Relaxed structures from a DFT study of NH3 adsorbed on Ru(0001), with a quarter layer of O in hcp hollows (2×2)

They can include metastable forms and reference structures, such as a clean host or a free molecule. Learned potentials proposed many of the starting structures, and made any amorphous part.

A slab (H3NO4Ru64), relaxed in r2SCAN+rVV10 with the first 32 atoms held:
72
Lattice="10.788 0 0 -5.394 9.3427 0 0 0 24" pbc="T T F"
Ru 0 1.557 5
Ru 2.697 1.557 5
Ru 5.394 1.557 5
Ru 8.091 1.557 5
Ru -1.349 3.893 5
Ru 1.349 3.893 5
Ru 4.045 3.893 5
Ru 6.743 3.893 5
Ru -2.697 6.229 5
Ru 0 6.229 5
Ru 2.697 6.229 5
Ru 5.394 6.229 5
Ru -4.045 8.564 5
Ru -1.349 8.564 5
Ru 1.349 8.564 5
Ru 4.045 8.564 5
Ru 1.349 0.779 7.126
Ru 4.045 0.779 7.126
Ru 6.743 0.779 7.126
Ru 9.44 0.779 7.126
Ru 0 3.114 7.126
Ru 2.697 3.114 7.126
Ru 5.394 3.114 7.126
Ru 8.091 3.114 7.126
Ru -1.349 5.45 7.126
Ru 1.349 5.45 7.126
Ru 4.045 5.45 7.126
Ru 6.743 5.45 7.126
Ru -2.697 7.786 7.126
Ru 0 7.786 7.126
Ru 2.697 7.786 7.126
Ru 5.394 7.786 7.126
Ru 0.006 1.552 9.214
Ru 5.403 1.552 9.214
Ru -2.69 6.225 9.213
Ru 2.704 6.226 9.214
Ru 2.702 1.53 9.268
Ru 8.096 1.526 9.275
Ru -1.322 3.904 9.272
Ru 1.326 3.906 9.265
Ru 4.071 3.902 9.268
Ru 6.72 3.907 9.268
Ru 0.004 6.2 9.272
Ru 5.4 6.2 9.272
Ru -4.018 8.573 9.272
Ru -1.373 8.577 9.268
Ru 1.378 8.576 9.275
Ru 4.02 8.579 9.272
Ru 3.976 0.724 11.35
Ru 2.697 3.115 11.306
Ru 8.091 3.112 11.268
Ru 5.407 3.201 11.349
Ru 0.002 7.787 11.268
Ru 5.392 7.786 11.267
Ru 1.427 0.719 11.353
Ru 6.825 0.731 11.373
Ru 9.366 0.736 11.372
Ru -0.011 3.2 11.35
Ru -1.263 5.401 11.363
Ru 1.268 5.416 11.35
Ru 4.137 5.411 11.352
Ru 6.667 5.406 11.361
Ru -2.697 7.873 11.362
Ru 2.697 7.87 11.371
O 0.025 1.563 12.509
O 5.383 1.564 12.508
O -2.69 6.224 12.493
O 2.704 6.203 12.509
N 2.697 3.114 13.49
H 1.877 2.625 13.841
H 3.529 2.648 13.841
H 2.683 4.067 13.843

A slab (H3NO4Ru64), relaxed in rev-vdW-DF2 with the first 32 atoms held:
72
Lattice="10.8452 0 0 -5.4226 9.3922 0 0 0 24.1272" pbc="T T F"
Ru 0 1.565 5.027
Ru 2.711 1.565 5.027
Ru 5.423 1.565 5.027
Ru 8.134 1.565 5.027
Ru -1.356 3.914 5.027
Ru 1.356 3.914 5.027
Ru 4.066 3.914 5.027
Ru 6.779 3.914 5.027
Ru -2.711 6.262 5.027
Ru 0 6.262 5.027
Ru 2.711 6.262 5.027
Ru 5.423 6.262 5.027
Ru -4.066 8.609 5.027
Ru -1.356 8.609 5.027
Ru 1.356 8.609 5.027
Ru 4.066 8.609 5.027
Ru 1.356 0.783 7.164
Ru 4.066 0.783 7.164
Ru 6.779 0.783 7.164
Ru 9.49 0.783 7.164
Ru 0 3.131 7.164
Ru 2.711 3.131 7.164
Ru 5.423 3.131 7.164
Ru 8.134 3.131 7.164
Ru -1.356 5.479 7.164
Ru 1.356 5.479 7.164
Ru 4.066 5.479 7.164
Ru 6.779 5.479 7.164
Ru -2.711 7.827 7.164
Ru 0 7.827 7.164
Ru 2.711 7.827 7.164
Ru 5.423 7.827 7.164
Ru 2.715 1.54 9.316
Ru 8.138 1.537 9.321
Ru 0.005 1.561 9.265
Ru 5.431 1.56 9.264
Ru -1.332 3.924 9.318
Ru 1.335 3.926 9.313
Ru 4.091 3.923 9.316
Ru 6.756 3.927 9.315
Ru 0.003 6.235 9.318
Ru 5.427 6.236 9.318
Ru -2.705 6.258 9.265
Ru 2.718 6.26 9.265
Ru -4.042 8.619 9.318
Ru -1.378 8.622 9.315
Ru 1.383 8.62 9.321
Ru 4.043 8.623 9.318
Ru 8.133 3.129 11.329
Ru 0.002 7.829 11.329
Ru 5.42 7.828 11.329
Ru 1.432 0.724 11.411
Ru 4 0.729 11.408
Ru 6.859 0.736 11.432
Ru 9.418 0.743 11.431
Ru 2.711 3.131 11.37
Ru -0.013 3.215 11.409
Ru 5.436 3.216 11.408
Ru -1.273 5.431 11.421
Ru 1.276 5.448 11.409
Ru 4.156 5.442 11.411
Ru 6.704 5.437 11.42
Ru -2.712 7.912 11.42
Ru 2.71 7.909 11.431
O 0.025 1.572 12.576
O 5.41 1.572 12.575
O 2.718 6.237 12.576
O -2.705 6.258 12.56
N 2.707 3.128 13.56
H 1.872 2.646 13.912
H 3.54 2.646 13.917
H 2.706 4.09 13.918

A slab (H3NO4Ru64), relaxed in vdW-DF2 with the first 32 atoms held:
72
Lattice="11.1785 0 0 -5.5893 9.6809 0 0 0 24.8688" pbc="T T F"
Ru 0 1.613 5.181
Ru 2.795 1.613 5.181
Ru 5.589 1.613 5.181
Ru 8.384 1.613 5.181
Ru -1.398 4.034 5.181
Ru 1.398 4.034 5.181
Ru 4.191 4.034 5.181
Ru 6.987 4.034 5.181
Ru -2.795 6.455 5.181
Ru 0 6.455 5.181
Ru 2.795 6.455 5.181
Ru 5.589 6.455 5.181
Ru -4.191 8.874 5.181
Ru -1.398 8.874 5.181
Ru 1.398 8.874 5.181
Ru 4.191 8.874 5.181
Ru 1.398 0.807 7.384
Ru 4.191 0.807 7.384
Ru 6.987 0.807 7.384
Ru 9.782 0.807 7.384
Ru 0 3.227 7.384
Ru 2.795 3.227 7.384
Ru 5.589 3.227 7.384
Ru 8.384 3.227 7.384
Ru -1.398 5.647 7.384
Ru 1.398 5.647 7.384
Ru 4.191 5.647 7.384
Ru 6.987 5.647 7.384
Ru -2.795 8.068 7.384
Ru 0 8.068 7.384
Ru 2.795 8.068 7.384
Ru 5.589 8.068 7.384
Ru 0.004 1.609 9.541
Ru 5.597 1.609 9.541
Ru -2.789 6.451 9.54
Ru 2.8 6.453 9.541
Ru 2.798 1.586 9.608
Ru 8.388 1.578 9.611
Ru -1.368 4.047 9.607
Ru 1.374 4.048 9.604
Ru 4.218 4.045 9.608
Ru 6.959 4.05 9.603
Ru 0.003 6.422 9.607
Ru 5.593 6.422 9.607
Ru -4.162 8.886 9.607
Ru -1.425 8.89 9.603
Ru 1.43 8.888 9.611
Ru 4.162 8.892 9.607
Ru 2.794 3.227 11.72
Ru 8.383 3.225 11.668
Ru 0.001 8.07 11.668
Ru 5.587 8.069 11.668
Ru 1.488 0.737 11.766
Ru 4.111 0.742 11.762
Ru 7.082 0.752 11.789
Ru 9.695 0.758 11.788
Ru -0.015 3.329 11.763
Ru 5.604 3.33 11.762
Ru -1.302 5.592 11.776
Ru 1.302 5.61 11.763
Ru 4.297 5.604 11.766
Ru 6.901 5.599 11.775
Ru -2.796 8.166 11.775
Ru 2.794 8.167 11.787
O 0.027 1.621 12.917
O 5.576 1.621 12.915
O -2.787 6.45 12.905
O 2.802 6.428 12.917
N 2.791 3.226 14.001
H 1.963 2.749 14.358
H 3.618 2.749 14.361
H 2.791 4.182 14.36

A slab (H3NO4Ru64), relaxed in RPBE with the first 32 atoms held:
72
Lattice="10.939 0 0 -5.4695 9.4735 0 0 0 24.336" pbc="T T F"
Ru 0 1.579 5.07
Ru 2.735 1.579 5.07
Ru 5.47 1.579 5.07
Ru 8.204 1.579 5.07
Ru -1.368 3.947 5.07
Ru 1.368 3.947 5.07
Ru 4.102 3.947 5.07
Ru 6.837 3.947 5.07
Ru -2.735 6.316 5.07
Ru 0 6.316 5.07
Ru 2.735 6.316 5.07
Ru 5.469 6.316 5.07
Ru -4.102 8.684 5.07
Ru -1.368 8.684 5.07
Ru 1.368 8.684 5.07
Ru 4.102 8.684 5.07
Ru 1.368 0.79 7.226
Ru 4.102 0.79 7.226
Ru 6.837 0.79 7.226
Ru 9.572 0.79 7.226
Ru 0 3.158 7.226
Ru 2.735 3.158 7.226
Ru 5.469 3.158 7.226
Ru 8.204 3.158 7.226
Ru -1.368 5.526 7.226
Ru 1.368 5.526 7.226
Ru 4.102 5.526 7.226
Ru 6.837 5.526 7.226
Ru -2.735 7.895 7.226
Ru 0 7.895 7.226
Ru 2.735 7.895 7.226
Ru 5.47 7.895 7.226
Ru 0.006 1.575 9.34
Ru 5.478 1.575 9.339
Ru -2.728 6.312 9.339
Ru 2.741 6.314 9.34
Ru 8.209 1.547 9.402
Ru 2.739 1.554 9.403
Ru -1.34 3.959 9.4
Ru 1.347 3.959 9.401
Ru 4.125 3.956 9.403
Ru 6.813 3.962 9.397
Ru 0.003 6.286 9.4
Ru 5.474 6.287 9.401
Ru -4.074 8.695 9.401
Ru -1.392 8.698 9.397
Ru 1.397 8.696 9.402
Ru 4.076 8.7 9.4
Ru 8.204 3.156 11.419
Ru 0.002 7.896 11.419
Ru 5.468 7.896 11.419
Ru 1.444 0.729 11.51
Ru 4.034 0.734 11.506
Ru 6.92 0.742 11.526
Ru 9.497 0.747 11.525
Ru -0.014 3.244 11.507
Ru 2.735 3.158 11.48
Ru 5.484 3.245 11.506
Ru -1.284 5.478 11.519
Ru 1.286 5.495 11.507
Ru 4.193 5.49 11.51
Ru 6.762 5.484 11.518
Ru -2.735 7.981 11.518
Ru 2.734 7.981 11.525
O 0.017 1.582 12.681
O 5.465 1.582 12.68
O -2.728 6.312 12.67
O 2.741 6.3 12.681
N 2.735 3.157 13.722
H 1.905 2.679 14.082
H 3.564 2.679 14.082
H 2.734 4.114 14.083
